Relaxed point defects in Mg4B6O13 (I-43m)

Each is one defect in a periodic cell, named by the atoms that it adds and removes. Nearby atoms may have rearranged, and its site needn't be the most stable one. Unless it was free, the lattice is the bulk crystal's, which may come from another functional.

One interstitial Mg atom (B24Mg17O52, charge +1, atomic moments summing to 0.4 μB), relaxed in r2SCAN:
93
Lattice="-7.4797 -7.4797 0 -7.4797 0 -7.4797 0 -7.4797 -7.4797" pbc="T T T"
Mg -13.637 -13.844 -13.843
Mg -8.593 -8.804 -13.846
Mg -10.042 -12.399 -12.397
Mg -12.377 -10.066 -12.366
O -8.55 -8.522 -11.869
O -6.439 -6.412 -11.868
O -11.208 -11.234 -11.24
B -7.494 -9.354 -11.231
B -9.337 -7.493 -11.195
B -5.607 -7.468 -11.23
B -7.469 -5.625 -11.196
O -6.428 -8.534 -10.617
O -8.517 -6.445 -10.578
O -8.117 -10.169 -10.166
O -10.171 -8.115 -10.2
O -4.793 -6.844 -10.165
O -6.848 -4.791 -10.201
Mg -12.372 -12.365 -10.072
Mg -10.075 -10.07 -10.072
B -7.494 -11.236 -9.353
B -11.216 -7.485 -9.366
B -3.726 -7.467 -9.353
B -7.477 -3.746 -9.366
Mg -8.567 -13.874 -8.8
Mg -13.764 -8.68 -8.697
Mg -6.304 -8.658 -8.657
O -11.812 -8.563 -8.563
O -10.581 -6.436 -8.563
Mg -8.633 -6.33 -8.623
O -8.526 -4.382 -8.562
O -6.398 -3.151 -8.564
O -8.547 -11.879 -8.519
O -6.429 -10.618 -8.534
O -4.344 -8.532 -8.533
O -3.082 -6.415 -8.519
O -10.171 -10.203 -8.118
O -4.758 -4.791 -8.118
B -9.337 -11.198 -7.496
B -5.609 -11.231 -7.469
B -11.215 -9.366 -7.487
B -3.73 -9.353 -7.469
O -7.469 -7.493 -7.494
B -11.183 -5.625 -7.496
B -3.763 -5.625 -7.496
B -9.337 -3.78 -7.496
B -5.595 -3.748 -7.488
O -0.306 -7.172 -7.138
O -10.135 -4.827 -6.878
O -4.798 -10.164 -6.846
O -2.686 -4.796 -6.768
O -4.781 -2.701 -6.848
O -6.441 -11.872 -6.415
O -8.517 -10.577 -6.449
O -10.58 -8.562 -6.438
O -3.088 -8.52 -6.415
O -11.766 -6.437 -6.438
O -4.384 -6.444 -6.449
O -6.4 -4.383 -6.439
O -8.526 -3.197 -6.438
Mg -8.632 -8.623 -6.332
Mg -6.338 -6.331 -6.332
Mg -1.386 -6.099 -6.105
B -7.471 -11.197 -5.629
B -11.183 -7.496 -5.627
B -3.765 -7.491 -5.629
B -7.466 -3.779 -5.628
Mg -4.963 -2.52 -4.891
O -6.852 -10.203 -4.797
O -4.76 -8.111 -4.798
O -10.137 -6.878 -4.829
O -2.684 -6.769 -4.799
O -8.083 -4.824 -4.828
O -0.714 -4.8 -4.801
O -6.887 -2.69 -4.814
O -4.791 -0.596 -4.812
Mg -2.778 -4.703 -4.702
O -8.522 -8.557 -4.385
O -6.405 -6.44 -4.385
B -7.476 -9.366 -3.753
B -9.337 -7.493 -3.781
B -5.596 -7.486 -3.753
B -7.469 -5.625 -3.781
O -3.862 -3.618 -3.617
O -6.389 -8.573 -3.165
O -8.534 -6.428 -3.199
O -4.781 -6.848 -2.705
O -6.886 -4.811 -2.695
O -0.633 -2.701 -2.704
O -2.672 -0.596 -2.696
Mg -4.964 -4.893 -2.519
Mg -2.589 -2.517 -2.518
O -4.787 -4.808 -0.597
O -2.674 -2.695 -0.597

One interstitial B atom (B25Mg16O52, charge +3), loosely relaxed in r2SCAN:
93
Lattice="-7.4797 -7.4797 0 -7.4797 0 -7.4797 0 -7.4797 -7.4797" pbc="T T T"
Mg -8.571 -8.675 -13.868
Mg -13.792 -13.793 -13.795
Mg -10.062 -12.415 -12.38
Mg -12.406 -10.243 -12.409
O -8.486 -8.494 -11.899
O -6.416 -6.421 -11.84
O -11.218 -11.265 -11.222
B -7.422 -9.373 -11.23
B -9.111 -7.479 -11.223
B -5.595 -7.481 -11.22
B -7.421 -5.59 -11.21
O -6.416 -8.542 -10.602
O -8.484 -6.469 -10.541
O -10.305 -8.149 -10.3
O -8.101 -10.153 -10.19
O -4.793 -6.867 -10.167
O -6.841 -4.786 -10.158
Mg -12.375 -12.413 -10.063
Mg -10.031 -10.246 -10.033
B -7.478 -11.223 -9.365
B -3.739 -7.482 -9.364
B -7.479 -3.74 -9.341
B -11.211 -7.486 -9.112
Mg -8.645 -13.793 -8.648
O -8.556 -11.819 -8.557
O -6.402 -10.625 -8.558
Mg -13.867 -8.673 -8.574
Mg -6.312 -8.652 -8.648
Mg -8.567 -6.287 -8.572
O -11.898 -8.493 -8.483
O -4.358 -8.542 -8.543
O -10.536 -6.47 -8.485
O -3.119 -6.421 -8.545
O -8.525 -4.369 -8.527
O -6.433 -3.112 -8.526
O -10.188 -10.152 -8.103
O -4.801 -4.786 -8.117
O -7.48 -14.934 -7.48
B -9.363 -11.221 -7.481
B -5.594 -11.223 -7.481
B -3.729 -9.373 -7.538
O -7.477 -7.509 -7.482
B -3.749 -5.591 -7.539
B -9.339 -3.741 -7.481
B -5.619 -3.741 -7.48
B -11.229 -9.373 -7.423
B -11.208 -5.592 -7.423
O -4.77 -10.152 -6.859
O -2.708 -4.812 -6.86
O -10.157 -4.787 -6.845
O -4.799 -2.698 -6.843
O -3.06 -8.494 -6.476
O -4.418 -6.468 -6.476
O -6.402 -11.819 -6.404
O -8.555 -10.625 -6.403
O -10.598 -8.543 -6.417
O -11.838 -6.422 -6.418
Mg -6.386 -6.289 -6.391
O -6.434 -4.371 -6.434
O -8.525 -3.113 -6.435
Mg -8.643 -8.651 -6.315
B -3.737 -7.48 -5.849
B -7.478 -11.221 -5.595
B -11.219 -7.482 -5.597
B -7.48 -3.742 -5.62
Mg -2.552 -4.719 -4.929
Mg -4.897 -2.55 -4.898
O -6.857 -10.151 -4.772
O -10.165 -6.868 -4.794
O -8.117 -4.786 -4.802
O -0.621 -4.811 -4.77
O -6.843 -2.696 -4.802
O -4.794 -0.616 -4.795
O -4.659 -8.147 -4.658
O -2.823 -6.816 -4.658
O -8.542 -8.542 -4.36
O -6.478 -6.47 -4.425
B -7.537 -5.591 -3.752
B -7.536 -9.371 -3.73
B -9.363 -7.482 -3.74
B -5.847 -7.479 -3.742
B -3.743 -7.481 -3.739
O -3.741 -3.7 -3.742
O -6.476 -8.492 -3.062
O -8.543 -6.42 -3.122
O -4.661 -6.813 -2.826
O -6.856 -4.811 -2.712
O -0.637 -2.696 -2.679
O -2.685 -0.618 -2.686
Mg -4.926 -4.724 -2.553
Mg -2.582 -2.552 -2.585
O -4.768 -4.812 -0.623
O -2.678 -2.697 -0.64

O in place of one Mg atom (B24Mg15O53, charge +2), loosely relaxed in r2SCAN:
92
Lattice="-7.4797 -7.4797 0 -7.4797 0 -7.4797 0 -7.4797 -7.4797" pbc="T T T"
O -13.882 -13.882 -13.91
Mg -8.655 -8.656 -13.785
O -6.74 -6.754 -12.816
Mg -10.056 -12.372 -12.361
Mg -12.374 -10.056 -12.362
O -8.504 -8.501 -11.831
O -11.211 -11.211 -11.203
B -7.486 -9.36 -11.217
B -9.363 -7.485 -11.214
B -5.333 -7.807 -11.051
B -7.807 -5.336 -11.05
O -6.411 -8.495 -10.561
O -8.498 -6.41 -10.556
O -8.087 -10.138 -10.154
O -10.142 -8.09 -10.154
O -4.762 -6.86 -10.227
O -6.861 -4.764 -10.224
Mg -12.358 -12.357 -10.059
Mg -10.05 -10.053 -10.055
B -7.469 -11.218 -9.351
B -11.216 -7.47 -9.348
B -3.676 -7.478 -9.305
B -7.478 -3.678 -9.304
Mg -8.631 -13.757 -8.67
Mg -13.758 -8.629 -8.668
O -8.521 -11.826 -8.533
O -6.426 -10.605 -8.511
Mg -6.335 -8.658 -8.549
O -11.827 -8.521 -8.531
O -4.367 -8.508 -8.528
O -10.602 -6.422 -8.515
O -3.106 -6.407 -8.535
Mg -8.654 -6.336 -8.541
O -8.508 -4.367 -8.526
O -6.405 -3.105 -8.537
O -10.135 -10.134 -8.105
O -4.806 -4.805 -8.115
B -9.338 -11.199 -7.495
B -5.589 -11.23 -7.484
B -11.199 -9.337 -7.493
B -3.736 -9.348 -7.473
B -11.231 -5.591 -7.485
B -3.735 -5.594 -7.484
B -9.348 -3.737 -7.473
B -5.593 -3.733 -7.484
O -7.469 -7.477 -7.443
O -2.69 -4.758 -6.88
O -4.757 -2.69 -6.877
O -4.803 -10.158 -6.843
O -10.158 -4.804 -6.845
O -8.509 -10.583 -6.429
O -10.579 -8.511 -6.425
O -3.114 -8.524 -6.431
O -4.341 -6.393 -6.404
O -6.395 -4.336 -6.404
O -8.528 -3.114 -6.428
O -6.386 -11.81 -6.343
Mg -8.624 -8.628 -6.303
O -11.809 -6.391 -6.349
Mg -6.307 -6.302 -6.31
B -7.499 -11.183 -5.589
B -11.18 -7.498 -5.59
B -3.738 -7.478 -5.606
B -7.48 -3.735 -5.604
Mg -2.708 -4.924 -4.966
Mg -4.921 -2.71 -4.963
O -6.86 -10.183 -4.762
O -4.786 -8.099 -4.798
O -10.182 -6.858 -4.763
O -2.671 -6.857 -4.776
O -8.101 -4.783 -4.796
O -0.701 -4.776 -4.766
O -6.854 -2.667 -4.779
O -4.772 -0.704 -4.766
O -8.53 -8.53 -4.355
O -6.42 -6.419 -4.367
B -7.48 -9.329 -3.721
B -9.328 -7.479 -3.722
B -5.604 -7.471 -3.746
B -7.471 -5.601 -3.746
O -3.758 -3.762 -3.749
O -6.416 -8.532 -3.125
O -8.53 -6.416 -3.125
O -4.781 -6.856 -2.691
O -6.849 -4.778 -2.695
O -0.633 -2.672 -2.664
O -2.671 -0.632 -2.665
Mg -4.909 -4.914 -2.565
Mg -2.596 -2.591 -2.585
O -4.79 -4.79 -0.614
O -2.701 -2.701 -0.626
O -0.126 -0.124 -0.161

O in place of one Mg atom (B24Mg15O53, charge -2), loosely relaxed in r2SCAN:
92
Lattice="-7.4797 -7.4797 0 -7.4797 0 -7.4797 0 -7.4797 -7.4797" pbc="T T T"
O -14.79 -14.789 -14.792
Mg -8.591 -8.591 -13.795
Mg -10.08 -12.389 -12.391
Mg -12.388 -10.08 -12.389
O -8.526 -8.527 -11.833
O -6.379 -6.382 -11.793
O -11.197 -11.199 -11.205
B -7.462 -9.329 -11.205
B -9.328 -7.462 -11.205
B -5.605 -7.425 -11.238
B -7.423 -5.608 -11.237
O -6.418 -8.519 -10.583
O -8.519 -6.418 -10.581
O -8.094 -10.159 -10.158
O -10.157 -8.094 -10.157
Mg -12.384 -12.383 -10.081
O -4.781 -6.837 -10.123
O -6.837 -4.782 -10.122
Mg -10.045 -10.045 -10.047
B -7.46 -11.206 -9.329
B -11.204 -7.461 -9.328
B -3.718 -7.458 -9.339
B -7.458 -3.719 -9.34
Mg -8.594 -13.793 -8.59
Mg -13.795 -8.593 -8.589
Mg -6.283 -8.631 -8.634
Mg -8.628 -6.284 -8.631
O -8.525 -11.832 -8.527
O -6.416 -10.579 -8.521
O -11.832 -8.525 -8.527
O -4.337 -8.504 -8.505
O -10.577 -6.416 -8.521
O -3.089 -6.399 -8.521
O -8.504 -4.337 -8.505
O -6.4 -3.088 -8.522
O -10.16 -10.161 -8.098
O -4.776 -4.774 -8.102
B -9.328 -11.205 -7.463
B -11.204 -9.329 -7.464
B -3.717 -9.336 -7.46
O -7.462 -7.466 -7.47
B -3.723 -5.596 -7.475
B -9.337 -3.716 -7.46
B -5.597 -3.721 -7.476
B -5.606 -11.232 -7.425
B -11.232 -5.606 -7.427
O -4.779 -10.12 -6.84
O -10.12 -4.779 -6.841
O -2.683 -4.773 -6.832
O -4.774 -2.681 -6.832
O -6.38 -11.788 -6.382
O -8.519 -10.577 -6.421
O -10.578 -8.519 -6.42
O -3.086 -8.52 -6.4
O -11.788 -6.38 -6.384
O -4.36 -6.426 -6.425
O -6.426 -4.358 -6.425
O -8.521 -3.086 -6.4
Mg -8.627 -8.628 -6.285
Mg -6.309 -6.307 -6.31
B -7.424 -11.232 -5.609
B -3.72 -7.474 -5.595
B -11.231 -7.421 -5.61
B -7.475 -3.719 -5.595
Mg -2.524 -4.875 -4.878
Mg -4.872 -2.524 -4.876
O -6.839 -10.118 -4.783
O -4.776 -8.102 -4.78
O -10.117 -6.839 -4.781
O -2.68 -6.829 -4.773
O -8.102 -4.776 -4.779
O -6.827 -2.681 -4.773
O -0.603 -4.739 -4.741
O -4.738 -0.603 -4.744
O -6.427 -6.428 -4.362
O -8.501 -8.501 -4.338
B -7.457 -9.336 -3.718
B -9.335 -7.458 -3.717
B -5.596 -7.476 -3.724
B -7.475 -5.595 -3.725
O -3.719 -3.723 -3.721
O -6.395 -8.522 -3.085
O -8.521 -6.395 -3.087
O -4.775 -6.833 -2.683
O -6.83 -4.774 -2.684
O -0.612 -2.701 -2.702
O -2.701 -0.613 -2.702
Mg -2.549 -2.548 -2.555
Mg -4.874 -4.877 -2.527
O -0.734 -0.733 -0.738
O -4.743 -4.741 -0.605
O -2.7 -2.698 -0.618

O in place of one Mg atom (B24Mg15O53, charge -4), loosely relaxed in r2SCAN:
92
Lattice="-7.4797 -7.4797 0 -7.4797 0 -7.4797 0 -7.4797 -7.4797" pbc="T T T"
O -14.624 -14.623 -14.623
Mg -8.474 -8.474 -13.994
Mg -10.052 -12.385 -12.386
Mg -12.386 -10.052 -12.386
O -8.54 -8.54 -11.873
O -6.375 -6.375 -11.79
O -11.215 -11.216 -11.216
B -7.481 -9.336 -11.239
B -9.336 -7.481 -11.239
B -5.625 -7.419 -11.238
B -7.419 -5.625 -11.239
O -6.438 -8.529 -10.595
O -8.529 -6.438 -10.596
O -8.116 -10.18 -10.18
O -10.179 -8.116 -10.18
Mg -12.387 -12.385 -10.054
Mg -10.052 -10.053 -10.052
O -4.858 -6.832 -10.068
O -6.832 -4.858 -10.069
B -7.482 -11.239 -9.336
B -11.24 -7.482 -9.337
B -3.735 -7.423 -9.349
B -7.423 -3.736 -9.349
Mg -6.255 -8.643 -8.642
Mg -8.643 -6.255 -8.642
Mg -8.474 -13.995 -8.474
O -8.541 -11.873 -8.54
O -6.439 -10.595 -8.528
Mg -13.994 -8.474 -8.473
O -11.872 -8.542 -8.542
O -4.303 -8.508 -8.508
O -10.596 -6.439 -8.529
O -3.081 -6.376 -8.546
O -8.508 -4.304 -8.508
O -6.377 -3.08 -8.546
O -10.18 -10.18 -8.116
O -4.774 -4.774 -8.1
B -9.336 -11.239 -7.482
B -11.239 -9.336 -7.482
O -7.472 -7.472 -7.472
B -3.711 -5.601 -7.482
B -5.602 -3.711 -7.483
B -5.625 -11.238 -7.419
B -3.736 -9.349 -7.422
B -11.239 -5.625 -7.419
B -9.349 -3.737 -7.422
O -4.86 -10.068 -6.833
O -10.068 -4.86 -6.833
O -2.689 -4.783 -6.821
O -4.784 -2.689 -6.822
O -6.451 -4.363 -6.451
O -6.375 -11.79 -6.375
O -8.529 -10.595 -6.438
O -10.596 -8.528 -6.439
O -3.08 -8.546 -6.375
O -11.791 -6.374 -6.374
O -4.362 -6.449 -6.45
O -8.547 -3.081 -6.375
Mg -8.643 -8.642 -6.256
Mg -6.304 -6.304 -6.304
B -7.419 -11.239 -5.625
B -3.711 -7.482 -5.601
B -11.239 -7.418 -5.625
B -7.482 -3.711 -5.602
O -6.832 -10.069 -4.859
O -10.069 -6.832 -4.859
O -4.775 -8.097 -4.774
O -2.69 -6.82 -4.783
O -8.096 -4.775 -4.774
Mg -2.523 -4.848 -4.848
O -6.822 -2.69 -4.783
Mg -4.849 -2.522 -4.849
O -0.582 -4.732 -4.732
O -4.731 -0.582 -4.731
O -6.451 -6.452 -4.362
O -8.506 -8.506 -4.306
O -3.807 -3.807 -3.807
B -7.422 -9.349 -3.737
B -5.602 -7.483 -3.711
B -9.349 -7.423 -3.737
B -7.482 -5.601 -3.711
O -6.375 -8.548 -3.08
O -8.548 -6.374 -3.082
O -0.529 -2.833 -2.834
O -2.833 -0.529 -2.835
O -4.784 -6.821 -2.689
O -6.821 -4.784 -2.689
Mg -4.848 -4.848 -2.523
Mg -2.122 -2.121 -2.121
O -1.031 -1.031 -1.03
O -4.73 -4.73 -0.583
O -2.834 -2.834 -0.527

O in place of one Mg atom (B24Mg15O53, charge +1, atomic moments summing to 0.9 μB), loosely relaxed in r2SCAN:
92
Lattice="-7.4797 -7.4797 0 -7.4797 0 -7.4797 0 -7.4797 -7.4797" pbc="T T T"
O -14.116 -14.115 -14.104
Mg -8.681 -8.683 -13.754
O -6.897 -6.897 -12.943
Mg -10.075 -12.395 -12.385
Mg -12.394 -10.075 -12.385
O -8.545 -8.544 -11.806
O -11.21 -11.211 -11.21
B -7.485 -9.362 -11.207
B -9.362 -7.484 -11.207
B -5.324 -7.8 -11.069
B -7.801 -5.325 -11.068
O -6.415 -8.479 -10.572
O -8.48 -6.414 -10.571
O -4.76 -6.85 -10.232
O -6.85 -4.761 -10.231
Mg -12.355 -12.356 -10.06
O -8.075 -10.141 -10.139
Mg -10.042 -10.042 -10.069
O -10.141 -8.074 -10.139
B -7.453 -11.218 -9.334
B -11.218 -7.452 -9.333
B -3.683 -7.469 -9.308
B -7.469 -3.683 -9.308
Mg -8.655 -13.747 -8.676
Mg -13.746 -8.656 -8.675
Mg -6.332 -8.671 -8.551
O -8.519 -11.829 -8.534
O -6.413 -10.608 -8.507
O -11.829 -8.52 -8.535
O -4.367 -8.499 -8.535
O -10.607 -6.413 -8.507
O -3.115 -6.395 -8.534
Mg -8.668 -6.334 -8.548
O -8.499 -4.369 -8.535
O -6.395 -3.116 -8.534
O -10.146 -10.146 -8.122
O -4.805 -4.804 -8.108
B -9.327 -11.189 -7.492
B -11.188 -9.328 -7.492
B -3.736 -9.341 -7.474
B -3.734 -5.588 -7.476
B -9.341 -3.736 -7.474
B -5.588 -3.734 -7.475
B -5.607 -11.239 -7.421
O -7.468 -7.472 -7.449
B -11.239 -5.608 -7.422
O -10.126 -4.789 -6.85
O -2.684 -4.759 -6.875
O -4.759 -2.684 -6.874
O -4.789 -10.126 -6.849
O -8.512 -10.563 -6.438
O -10.563 -8.512 -6.438
O -3.11 -8.504 -6.435
O -4.343 -6.388 -6.396
O -6.388 -4.343 -6.396
O -8.505 -3.111 -6.434
O -6.387 -11.78 -6.328
Mg -8.621 -8.621 -6.282
O -11.781 -6.387 -6.328
Mg -6.307 -6.306 -6.313
B -7.456 -11.164 -5.617
B -11.164 -7.457 -5.617
B -3.735 -7.474 -5.6
B -7.475 -3.735 -5.6
Mg -2.686 -4.906 -4.956
Mg -4.905 -2.687 -4.955
O -6.865 -10.136 -4.758
O -4.775 -8.101 -4.786
O -10.137 -6.866 -4.758
O -2.664 -6.85 -4.773
O -8.101 -4.775 -4.786
O -6.849 -2.664 -4.774
O -0.71 -4.729 -4.746
O -4.729 -0.711 -4.747
O -6.418 -6.418 -4.373
O -8.531 -8.531 -4.336
B -7.471 -9.319 -3.715
B -9.319 -7.471 -3.715
B -5.597 -7.462 -3.74
B -7.462 -5.596 -3.739
O -3.747 -3.749 -3.732
O -6.413 -8.511 -3.111
O -8.511 -6.413 -3.111
O -4.776 -6.836 -2.691
O -6.834 -4.776 -2.691
O -0.615 -2.661 -2.649
Mg -2.575 -2.574 -2.58
O -2.661 -0.615 -2.648
Mg -4.889 -4.89 -2.504
O -4.775 -4.775 -0.571
O -2.681 -2.681 -0.624
O -0.232 -0.232 -0.235

O in place of one Mg atom (B24Mg15O53, charge -1, atomic moments summing to 0.9 μB), loosely relaxed in r2SCAN:
92
Lattice="-7.4797 -7.4797 0 -7.4797 0 -7.4797 0 -7.4797 -7.4797" pbc="T T T"
O -14.793 -14.795 -14.801
Mg -8.602 -8.599 -13.79
Mg -10.045 -12.372 -12.374
Mg -12.367 -10.04 -12.37
O -8.529 -8.529 -11.828
O -6.442 -6.441 -11.816
O -11.203 -11.203 -11.208
B -7.466 -9.335 -11.209
B -9.335 -7.467 -11.209
B -5.581 -7.446 -11.229
B -7.447 -5.583 -11.227
O -6.423 -8.506 -10.581
O -8.508 -6.423 -10.581
O -8.091 -10.151 -10.155
O -10.152 -8.093 -10.156
O -4.782 -6.826 -10.141
O -6.826 -4.783 -10.14
Mg -12.359 -12.359 -10.037
Mg -10.044 -10.045 -10.044
B -7.465 -11.207 -9.335
B -11.205 -7.465 -9.334
B -3.718 -7.455 -9.339
B -7.453 -3.718 -9.339
Mg -8.602 -13.783 -8.602
Mg -13.782 -8.599 -8.602
Mg -6.294 -8.623 -8.616
Mg -8.627 -6.292 -8.617
O -8.53 -11.824 -8.533
O -6.421 -10.581 -8.509
O -11.822 -8.53 -8.533
O -4.346 -8.505 -8.511
O -10.58 -6.419 -8.514
O -3.094 -6.393 -8.528
O -8.504 -4.345 -8.512
O -6.391 -3.092 -8.529
O -10.153 -10.154 -8.094
O -4.773 -4.773 -8.089
B -9.331 -11.205 -7.466
B -11.204 -9.33 -7.465
B -3.719 -9.336 -7.459
O -7.461 -7.459 -7.46
B -3.719 -5.593 -7.47
B -9.334 -3.719 -7.46
B -5.594 -3.718 -7.47
B -5.591 -11.231 -7.437
B -11.228 -5.598 -7.434
O -4.784 -10.133 -6.833
O -10.128 -4.784 -6.836
O -2.671 -4.775 -6.832
O -4.774 -2.673 -6.833
O -6.422 -11.816 -6.42
O -8.512 -10.58 -6.422
O -10.578 -8.514 -6.42
O -3.091 -8.524 -6.397
O -11.81 -6.411 -6.409
O -4.351 -6.417 -6.419
O -6.418 -4.351 -6.42
O -8.523 -3.089 -6.397
Mg -8.626 -8.624 -6.292
Mg -6.3 -6.299 -6.3
B -7.44 -11.224 -5.598
B -3.72 -7.469 -5.596
B -11.224 -7.436 -5.602
B -7.469 -3.72 -5.596
Mg -2.546 -4.875 -4.882
Mg -4.873 -2.543 -4.884
O -6.83 -10.134 -4.785
O -4.773 -8.088 -4.775
O -10.13 -6.832 -4.784
O -2.672 -6.829 -4.776
O -8.089 -4.772 -4.773
O -6.829 -2.673 -4.775
O -0.613 -4.738 -4.741
O -4.737 -0.611 -4.742
O -6.418 -6.418 -4.354
O -8.507 -8.509 -4.346
B -7.455 -9.337 -3.721
B -9.335 -7.457 -3.721
B -5.594 -7.469 -3.722
B -7.468 -5.594 -3.722
O -3.719 -3.718 -3.719
O -6.393 -8.526 -3.093
O -8.523 -6.395 -3.092
O -4.774 -6.83 -2.676
O -6.828 -4.773 -2.676
O -0.609 -2.704 -2.706
O -2.702 -0.612 -2.704
Mg -2.547 -2.55 -2.552
Mg -4.875 -4.878 -2.54
O -0.726 -0.728 -0.732
O -4.738 -4.74 -0.609
O -2.701 -2.702 -0.614

O in place of one Mg atom (B24Mg15O53, charge -3, atomic moments summing to 0.9 μB), loosely relaxed in r2SCAN:
92
Lattice="-7.4797 -7.4797 0 -7.4797 0 -7.4797 0 -7.4797 -7.4797" pbc="T T T"
O -14.658 -14.658 -14.663
Mg -8.513 -8.515 -13.916
Mg -10.064 -12.383 -12.386
Mg -12.383 -10.064 -12.387
O -8.527 -8.526 -11.861
O -6.37 -6.371 -11.784
O -11.211 -11.212 -11.211
B -7.471 -9.329 -11.222
B -9.328 -7.471 -11.222
B -5.609 -7.417 -11.231
B -7.417 -5.609 -11.231
O -6.425 -8.519 -10.587
O -8.519 -6.425 -10.586
O -8.104 -10.165 -10.167
O -10.165 -8.104 -10.167
Mg -12.384 -12.386 -10.066
Mg -10.051 -10.052 -10.054
O -4.804 -6.834 -10.098
O -6.834 -4.804 -10.098
B -7.471 -11.221 -9.331
B -11.221 -7.471 -9.331
B -3.713 -7.446 -9.338
B -7.447 -3.713 -9.339
Mg -6.27 -8.632 -8.634
Mg -8.631 -6.272 -8.633
Mg -8.514 -13.913 -8.518
O -8.528 -11.858 -8.529
O -6.426 -10.585 -8.521
Mg -13.914 -8.515 -8.518
O -11.857 -8.529 -8.531
O -4.324 -8.501 -8.503
O -10.585 -6.426 -8.52
O -3.075 -6.387 -8.533
O -8.501 -4.325 -8.502
O -6.387 -3.076 -8.533
O -10.165 -10.165 -8.106
O -4.775 -4.774 -8.1
B -9.329 -11.22 -7.473
B -11.221 -9.329 -7.473
O -7.471 -7.473 -7.47
B -3.713 -5.6 -7.482
B -5.6 -3.713 -7.482
B -5.608 -11.23 -7.419
B -3.713 -9.336 -7.448
B -11.23 -5.609 -7.419
B -9.336 -3.714 -7.448
O -4.805 -10.096 -6.837
O -10.096 -4.805 -6.837
O -2.688 -4.771 -6.824
O -4.772 -2.688 -6.823
O -6.369 -11.782 -6.372
O -8.518 -10.586 -6.428
O -10.586 -8.519 -6.428
O -3.075 -8.531 -6.388
O -11.782 -6.37 -6.372
O -4.361 -6.436 -6.438
O -6.436 -4.361 -6.438
O -8.532 -3.076 -6.388
Mg -8.634 -8.634 -6.273
Mg -6.31 -6.309 -6.311
B -7.416 -11.23 -5.61
B -3.713 -7.48 -5.602
B -11.23 -7.417 -5.61
B -7.48 -3.713 -5.602
Mg -2.512 -4.864 -4.865
Mg -4.862 -2.514 -4.864
O -6.833 -10.097 -4.806
O -4.775 -8.097 -4.777
O -10.097 -6.834 -4.807
O -2.688 -6.822 -4.772
O -8.096 -4.775 -4.777
O -6.821 -2.688 -4.773
O -0.59 -4.734 -4.735
O -4.732 -0.591 -4.734
O -6.437 -6.436 -4.362
O -8.5 -8.5 -4.327
B -7.446 -9.337 -3.716
B -5.6 -7.48 -3.715
B -9.337 -7.446 -3.716
B -7.48 -5.599 -3.715
O -3.7 -3.703 -3.707
O -6.386 -8.532 -3.079
O -8.532 -6.386 -3.079
O -0.597 -2.756 -2.758
O -2.756 -0.597 -2.758
O -4.771 -6.821 -2.69
O -6.82 -4.771 -2.69
Mg -4.861 -4.861 -2.517
Mg -2.496 -2.496 -2.496
O -0.909 -0.908 -0.909
O -4.731 -4.731 -0.594
O -2.756 -2.756 -0.598

O in place of one B atom (B23Mg16O53, charge +1, atomic moments summing to 1.7 μB), loosely relaxed in r2SCAN:
92
Lattice="-7.4797 -7.4797 0 -7.4797 0 -7.4797 0 -7.4797 -7.4797" pbc="T T T"
Mg -8.595 -8.668 -13.8
Mg -13.774 -14.011 -13.707
Mg -10.033 -12.373 -12.324
Mg -12.414 -10.116 -12.336
O -8.519 -8.461 -11.87
O -6.475 -6.444 -11.793
B -7.512 -9.332 -11.251
O -11.243 -11.23 -11.2
B -5.638 -7.489 -11.183
B -9.362 -7.446 -11.221
B -7.509 -5.6 -11.188
O -8.571 -6.388 -10.577
O -6.46 -8.547 -10.549
O -8.223 -10.221 -10.319
O -10.165 -8.085 -10.163
O -4.792 -6.85 -10.176
O -6.868 -4.774 -10.161
Mg -12.397 -12.389 -10.054
Mg -10.146 -10.033 -10.038
B -7.59 -11.241 -9.479
B -11.222 -7.465 -9.356
B -3.711 -7.447 -9.38
B -7.488 -3.728 -9.333
O -6.611 -10.446 -8.79
Mg -8.621 -13.839 -8.664
Mg -13.778 -8.647 -8.653
O -8.583 -11.873 -8.611
Mg -6.244 -8.565 -8.562
O -4.306 -8.503 -8.575
O -3.097 -6.399 -8.552
Mg -8.638 -6.315 -8.635
O -11.822 -8.521 -8.523
O -10.609 -6.376 -8.544
O -8.534 -4.369 -8.512
O -6.426 -3.105 -8.53
O -10.123 -10.137 -8.087
O -4.778 -4.773 -8.116
O -6.11 -12.299 -7.546
B -9.33 -11.238 -7.52
B -11.199 -9.347 -7.463
B -3.67 -9.267 -7.514
O -7.475 -7.451 -7.475
B -3.728 -5.593 -7.491
B -9.35 -3.751 -7.464
B -5.597 -3.726 -7.486
O -7.469 -0.044 -7.483
B -11.165 -5.663 -7.412
O -2.671 -4.77 -6.854
O -4.775 -2.679 -6.857
O -4.773 -9.888 -6.792
O -10.165 -4.811 -6.815
O -8.397 -10.636 -6.516
O -3.042 -8.447 -6.473
O -11.842 -6.469 -6.45
Mg -8.61 -8.669 -6.352
O -10.575 -8.549 -6.393
O -4.367 -6.412 -6.437
O -6.409 -4.346 -6.433
O -8.548 -3.124 -6.421
Mg -6.325 -6.287 -6.326
O -6.179 -11.941 -6.138
B -11.212 -7.499 -5.59
B -3.726 -7.453 -5.617
B -7.473 -3.739 -5.624
B -7.523 -11.212 -5.545
Mg -2.621 -4.893 -4.9
Mg -4.915 -2.581 -4.906
O -6.869 -10.196 -4.764
O -4.757 -8.136 -4.797
O -10.186 -6.851 -4.786
O -2.716 -6.82 -4.773
O -8.08 -4.82 -4.833
O -0.661 -4.781 -4.785
O -6.866 -2.653 -4.826
O -4.841 -0.62 -4.806
O -8.529 -8.546 -4.391
O -6.411 -6.461 -4.395
B -9.34 -7.485 -3.762
B -5.6 -7.494 -3.755
B -7.464 -5.643 -3.782
B -7.493 -9.346 -3.723
O -3.752 -3.726 -3.733
O -6.417 -8.546 -3.122
O -8.519 -6.441 -3.146
O -4.803 -6.839 -2.684
O -6.87 -4.81 -2.734
O -0.643 -2.671 -2.666
O -2.664 -0.615 -2.703
Mg -4.923 -4.866 -2.593
Mg -2.596 -2.566 -2.578
O -2.712 -2.714 -0.619
O -4.761 -4.665 -0.543
